Computed properties of Cu3Sb2P4 (P-43m)

This crystal was derived from Zn3Sb2P4 (P-43m; itself a randomly generated crystal) by replacing Zn by Cu.

r2SCAN: meta-GGA DFT (VASP), gave the structure
MACE-MPA-0: machine-learned potential, relaxed for itself

Computing times, on virtual CPUs of a shared server
Method | k-points | One run
r2SCAN (VASP) | 5×5×5 | not given
r2SCAN (GPAW) | 5×5×5 | 3.4 min on 8 CPUs
r2SCAN+rVV10 (VASP) | 5×5×5 | not given
MACE-MPA-0 | n/a | under 1 s on 1 CPU
One run is the wall time to compute the 9-atom cell from scratch, at fixed geometry with those k-points, plus any analysis of its bands, orbitals and charges, which differs between methods.

A machine-learned potential finds that this structure, once disturbed, distorts and gains at least 207 meV per atom. The density of states is a broadened average over interpolated bands, and can be 20% or more from the value at the Fermi level itself. The formation energy's elemental references include orthorhombic P.

Cubic, P-43m (No. 215), with a = 5.752 Å
P 4e (1/4, 1/4, 1/4)
Cu 3d (0, 0, 1/2)
Sb 1a (0, 0, 0), 1b (1/2, 1/2, 1/2)

At 0 K, MACE-MPA-0 finds no imaginary vibration in a supercell of 72 atoms. In r2SCAN it is unstable against its elements.

Method | Formation energy (eV/atom) | Volume per atom (Å³) | Bulk modulus (GPa) | Density of states at E_F (states/eV per atom)
r2SCAN | 0.397 | 21.14 | n/a | 0.51
MACE-MPA-0 | 0.292 | 21.55 | 64 | n/a

It has no band gap in r2SCAN, and the states at the Fermi level are mainly Cu d and P p.